Relaxed crystal structures

Li8NbO6 (P-1), relaxed in r2SCAN:
{"group": "P-1", "cell": {"a": 5.332, "b": 5.453, "c": 5.923, "alpha": 91.19, "beta": 115.77, "gamma": 118.99}, "sites": [["Li", "2i", 0.1283, 0.2356, 0.637], ["Li", "2i", 0.263, 0.496, 0.3671], ["Li", "2i", 0.2999, 0.6317, 0.9748], ["Li", "2i", 0.4117, 0.8973, 0.6461], ["Nb", "1a", 0, 0, 0], ["O", "2i", 0.1298, 0.9057, 0.754], ["O", "2i", 0.1564, 0.7628, 0.2437], ["O", "2i", 0.4812, 0.3912, 0.2403]]}

Li12BiNb3O16 (R3m), relaxed in r2SCAN:
{"group": "R3m", "cell": {"a": 11.943, "c": 7.384}, "sites": [["Bi", "3a", 0, 0, 0.2716], ["Nb", "9b", 0.0948, -0.0948, 0.9024], ["O", "3a", 0, 0, 0.7792], ["O", "9b", -0.0771, 0.0771, 0.0719], ["O", "9b", 0.0839, -0.0839, 0.4152], ["O", "9b", 0.1608, -0.1608, 0.0764], ["O", "18c", 0.7562, 0.7579, 0.7599], ["Li", "9b", -0.09, 0.09, 0.574], ["Li", "9b", 0.1622, -0.1622, 0.5671], ["Li", "18c", 0.5845, 0.9316, 0.9358]]}

Na12BiNb3O16 (R3m), relaxed in r2SCAN:
{"group": "R3m", "cell": {"a": 13.01, "c": 8.058}, "sites": [["Bi", "3a", 0, 0, 0.259], ["Nb", "9b", 0.0889, -0.0889, 0.9085], ["O", "3a", 0, 0, 0.797], ["O", "9b", -0.0714, 0.0714, 0.0694], ["O", "9b", 0.0772, -0.0772, 0.3973], ["O", "9b", 0.1512, -0.1512, 0.0629], ["O", "18c", 0.7682, 0.7751, 0.7767], ["Na", "9b", -0.0846, 0.0846, 0.5778], ["Na", "9b", 0.1627, -0.1627, 0.5791], ["Na", "18c", 0.5864, 0.9217, 0.9217]]}

Na9Li3BiNb3O16 (R3m), relaxed in r2SCAN:
{"group": "R3m", "cell": {"a": 12.793, "c": 7.967}, "sites": [["Bi", "3a", 0, 0, 0.2626], ["Nb", "9b", 0.0898, -0.0898, 0.9076], ["O", "3a", 0, 0, 0.7939], ["O", "9b", -0.0726, 0.0726, 0.0681], ["O", "9b", 0.0786, -0.0786, 0.4014], ["O", "9b", 0.1525, -0.1525, 0.0638], ["O", "18c", 0.7677, 0.7694, 0.7796], ["Na", "9b", -0.0858, 0.0858, 0.5769], ["Li", "9b", 0.1728, -0.1728, 0.5722], ["Na", "18c", 0.5877, 0.9265, 0.9268]]}

K12BiNb3O16 (R3m), relaxed in r2SCAN:
{"group": "R3m", "cell": {"a": 14.362, "c": 8.928}, "sites": [["Bi", "3a", 0, 0, 0.2405], ["Nb", "9b", 0.0818, -0.0818, 0.916], ["O", "3a", 0, 0, 0.8152], ["O", "9b", -0.0651, 0.0651, 0.0645], ["O", "9b", 0.0699, -0.0699, 0.3698], ["O", "9b", 0.1394, -0.1394, 0.0518], ["O", "18c", 0.7855, 0.795, 0.7966], ["K", "9b", -0.0811, 0.0811, 0.5777], ["K", "9b", 0.1627, -0.1627, 0.5892], ["K", "18c", 0.5889, 0.9153, 0.9124]]}

K3Na9BiNb3O16 (R3m), relaxed in r2SCAN:
{"group": "R3m", "cell": {"a": 13.564, "c": 8.355}, "sites": [["Bi", "3a", 0, 0, 0.2486], ["Nb", "9b", 0.0865, -0.0865, 0.9117], ["O", "3a", 0, 0, 0.8042], ["O", "9b", -0.0693, 0.0693, 0.0691], ["O", "9b", 0.0735, -0.0735, 0.3828], ["O", "9b", 0.1478, -0.1478, 0.0591], ["O", "18c", 0.7763, 0.7863, 0.7817], ["Na", "9b", -0.0796, 0.0796, 0.5811], ["K", "9b", 0.1582, -0.1582, 0.5656], ["Na", "18c", 0.5823, 0.9084, 0.9054]]}

Na9Ag3BiNb3O16 (R3m), relaxed in r2SCAN:
{"group": "R3m", "cell": {"a": 13.175, "c": 8.157}, "sites": [["Bi", "3a", 0, 0, 0.2573], ["Nb", "9b", 0.0877, -0.0877, 0.9114], ["O", "3a", 0, 0, 0.7993], ["O", "9b", -0.0701, 0.0701, 0.069], ["O", "9b", 0.0767, -0.0767, 0.3946], ["O", "9b", 0.1499, -0.1499, 0.0615], ["O", "18c", 0.7723, 0.7774, 0.7799], ["Na", "9b", -0.084, 0.084, 0.5782], ["Ag", "9b", 0.1584, -0.1584, 0.5694], ["Na", "18c", 0.5871, 0.9206, 0.9183]]}

Na9Ag3BiNb3O16 (R3m), relaxed in r2SCANh:
{"group": "R3m", "cell": {"a": 13.16, "c": 8.136}, "sites": [["Bi", "3a", 0, 0, 0.2563], ["Nb", "9b", 0.0877, -0.0877, 0.9116], ["O", "3a", 0, 0, 0.8], ["O", "9b", -0.0696, 0.0696, 0.0702], ["O", "9b", 0.076, -0.076, 0.3929], ["O", "9b", 0.1497, -0.1497, 0.0615], ["O", "18c", 0.7727, 0.778, 0.7806], ["Na", "9b", -0.0838, 0.0838, 0.5781], ["Ag", "9b", 0.1581, -0.1581, 0.5684], ["Na", "18c", 0.587, 0.9201, 0.918]]}

Na11AgBiNb3O16 (Cm), relaxed in r2SCANh:
{"group": "Cm", "cell": {"a": 9.277, "b": 12.979, "c": 8.065, "beta": 125.5}, "sites": [["Bi", "2a", -0.003, 0, 0.7398], ["Nb", "2a", 0.265, 0, 0.2665], ["Nb", "4b", 0.87, 0.1339, 0.0044], ["O", "2a", 0.0003, 0, 0.2023], ["O", "2a", 0.7905, 0, 0.7878], ["O", "4b", 0.1064, 0.1066, 0.0025], ["O", "2a", 0.2267, 0, 0.757], ["O", "4b", 0.8842, 0.116, 0.5266], ["O", "2a", 0.4512, 0, 0.2387], ["O", "4b", 0.7744, 0.2264, 0.7873], ["O", "4b", 0.9905, 0.2288, 0.2156], ["O", "4b", 0.3422, 0.1118, 0.4461], ["O", "4b", 0.6696, 0.1207, 1.0062], ["Na", "2a", 0.7487, 0, 0.2549], ["Na", "4b", 0.1269, 0.1273, 0.5072], ["Ag", "2a", 0.4808, 0, 0.7499], ["Na", "4b", 0.7562, 0.2424, 0.259], ["Na", "4b", 0.4973, 0.2446, 0.743], ["Na", "4b", 0.6201, 0.1277, 0.4935], ["Na", "4b", 0.8807, 0.3748, -0.0004]]}

KNa11BiNb3O16 (Cm), relaxed in r2SCANh:
{"group": "Cm", "cell": {"a": 9.338, "b": 13.042, "c": 8.202, "beta": 126}, "sites": [["Bi", "2a", 0.0041, 0, 0.7499], ["Nb", "2a", 0.2616, 0, 0.2739], ["Nb", "4b", 0.869, 0.1348, -0.0008], ["O", "2a", -0.0008, 0, 0.1985], ["O", "2a", 0.7902, 0, 0.7891], ["O", "4b", 0.1079, 0.1066, 0.006], ["O", "2a", 0.2323, 0, 0.7642], ["O", "4b", 0.8939, 0.1184, 0.5455], ["O", "2a", 0.4438, 0, 0.2421], ["O", "4b", 0.7784, 0.2283, 0.7878], ["O", "4b", 0.9894, 0.2277, 0.2143], ["O", "4b", 0.3446, 0.1087, 0.4565], ["O", "4b", 0.6628, 0.1237, 0.9826], ["K", "2a", 0.7235, 0, 0.2456], ["Na", "4b", 0.1266, 0.1275, 0.5106], ["Na", "2a", 0.4867, 0, 0.7459], ["Na", "4b", 0.7557, 0.2458, 0.255], ["Na", "4b", 0.4963, 0.2435, 0.7423], ["Na", "4b", 0.622, 0.1278, 0.4998], ["Na", "4b", 0.8688, 0.3731, 0.0006]]}

KNa11BiNb3O16 (Cm), relaxed in r2SCAN:
{"group": "Cm", "cell": {"a": 9.349, "b": 13.067, "c": 8.155, "beta": 124.81}, "sites": [["Bi", "2a", -0.0073, 0, 0.7394], ["Nb", "2a", 0.2637, 0, 0.2558], ["Nb", "4b", 0.8743, 0.1346, 0.0115], ["O", "2a", -0.0002, 0, 0.2004], ["O", "2a", 0.7903, 0, 0.7941], ["O", "4b", 0.1057, 0.1065, -0.0009], ["O", "2a", 0.2199, 0, 0.7559], ["O", "4b", 0.8837, 0.1161, 0.5287], ["O", "2a", 0.453, 0, 0.2334], ["O", "4b", 0.7786, 0.2256, 0.7937], ["O", "4b", 0.9951, 0.2296, 0.2189], ["O", "4b", 0.338, 0.1092, 0.435], ["O", "4b", 0.6788, 0.1242, 0.0183], ["Na", "2a", 0.7484, 0, 0.2584], ["Na", "4b", 0.1229, 0.1245, 0.5009], ["K", "2a", 0.4836, 0, 0.7484], ["Na", "4b", 0.7598, 0.2421, 0.2654], ["Na", "4b", 0.5073, 0.251, 0.7577], ["Na", "4b", 0.6201, 0.1295, 0.4932], ["Na", "4b", 0.8754, 0.3736, 0]]}

KNa11BiNb3O16 (P1), relaxed in r2SCAN:
{"group": "P1", "cell": {"a": 8.16, "b": 8.07, "c": 8.119, "alpha": 109.62, "beta": 109.65, "gamma": 109.85}, "sites": [["Bi", "1a", -0.0062, -0.0012, 0.739], ["Nb", "1a", 0.2597, 0.2684, 0.2711], ["Nb", "1a", 0.7365, -0.0101, 0.0028], ["Nb", "1a", 0.0076, 0.7375, 0.0015], ["O", "1a", 0.0002, -0.0032, 0.2015], ["O", "1a", 0.7883, 0.7835, 0.7871], ["O", "1a", 0.0005, 0.2118, 0.003], ["O", "1a", 0.2072, -0.0002, 0.0002], ["O", "1a", 0.2117, 0.2294, 0.7452], ["O", "1a", 0.7647, -0.0033, 0.5249], ["O", "1a", -0.0037, 0.7688, 0.5255], ["O", "1a", 0.4421, 0.4619, 0.2487], ["O", "1a", 0.5561, -0.0106, 0.7865], ["O", "1a", 0.0014, 0.5479, 0.7844], ["O", "1a", 0.7714, 0.2078, 0.2179], ["O", "1a", 0.2184, 0.7639, 0.2156], ["O", "1a", 0.2342, 0.4546, 0.4581], ["O", "1a", 0.4494, 0.239, 0.451], ["O", "1a", 0.5442, 0.7762, 0.9985], ["O", "1a", 0.79, 0.5518, 0.9959], ["Na", "1a", 0.7566, 0.7579, 0.2559], ["Na", "1a", -0.004, 0.2603, 0.5119], ["Na", "1a", 0.2375, 0.0001, 0.4951], ["Na", "1a", 0.4898, 0.4905, 0.7438], ["Na", "1a", 0.5136, 0.0019, 0.2604], ["Na", "1a", 0.0023, 0.5106, 0.2577], ["Na", "1a", 0.2517, 0.7443, 0.7416], ["Na", "1a", 0.7497, 0.2501, 0.7479], ["Na", "1a", 0.4879, 0.7502, 0.4896], ["Na", "1a", 0.7431, 0.5001, 0.5009], ["K", "1a", 0.5204, 0.2719, 0.0035], ["Na", "1a", 0.2546, 0.5093, -0.0001]]}

KNa11BiNb3O16 (Cm), relaxed in r2SCAN:
{"group": "Cm", "cell": {"a": 11.354, "b": 13.092, "c": 5.781, "beta": 107.41}, "sites": [["Bi", "2a", 0.254, 0, 0.0161], ["Nb", "2a", 0.7481, 0, 0.9865], ["Nb", "4b", -0.0015, 0.135, 0.0041], ["O", "2a", 0.11, 0, 0.1988], ["O", "2a", 0.8942, 0, 0.8168], ["O", "4b", 0.1182, 0.1129, 0.8027], ["O", "4b", 0.8863, 0.112, 0.2018], ["O", "4b", 0.1007, 0.2275, 0.2205], ["O", "4b", 0.9016, 0.2262, 0.7783], ["O", "4b", 0.3529, 0.1191, 0.2213], ["O", "4b", 0.6631, 0.1083, 0.7968], ["O", "2a", 0.3532, 0, 0.7725], ["O", "2a", 0.6656, 0, 0.2243], ["K", "2a", 0.5042, 0, 0.4999], ["Na", "2a", 0.0016, 0, 0.5052], ["Na", "4b", 0.002, 0.3766, -0.0004], ["Na", "4b", 0.2499, 0.25, 0.0005], ["Na", "4b", -0.0048, 0.2549, 0.4897], ["Na", "4b", 0.2441, 0.1255, 0.5088], ["Na", "4b", 0.7617, 0.1251, 0.4937]]}

KNa11BiNb3O16 (C2), relaxed in r2SCAN:
{"group": "C2", "cell": {"a": 11.344, "b": 13.067, "c": 5.8, "beta": 107.74}, "sites": [["Bi", "2a", 0, 0.1315, 0], ["Nb", "2a", 0, 0.865, 0], ["Nb", "4c", 0.2571, -0.0003, 0.0085], ["O", "4c", 0.1107, 1.0006, 0.1928], ["O", "4c", 0.123, 0.1127, 0.791], ["O", "4c", 0.1157, 0.889, 0.8049], ["O", "4c", 0.1088, 0.2381, 0.2348], ["O", "4c", 0.1, 0.7726, 0.2215], ["O", "4c", 0.3433, 0.1073, 0.2035], ["O", "4c", 0.3393, 0.8917, 0.2031], ["O", "4c", 0.342, 0.0001, 0.7773], ["K", "2b", 0, 0.4971, 0.5], ["Na", "2b", 0, -0.0009, 0.5], ["Na", "2a", 0, 0.3749, 0], ["Na", "2a", 0, 0.6241, 0], ["Na", "4c", 0.2504, 0.25, 0.0016], ["Na", "2b", 0, 0.2474, 0.5], ["Na", "2b", 0, 0.7517, 0.5], ["Na", "4c", 0.2414, 0.1255, 0.5028], ["Na", "4c", 0.2461, 0.8705, 0.512]]}
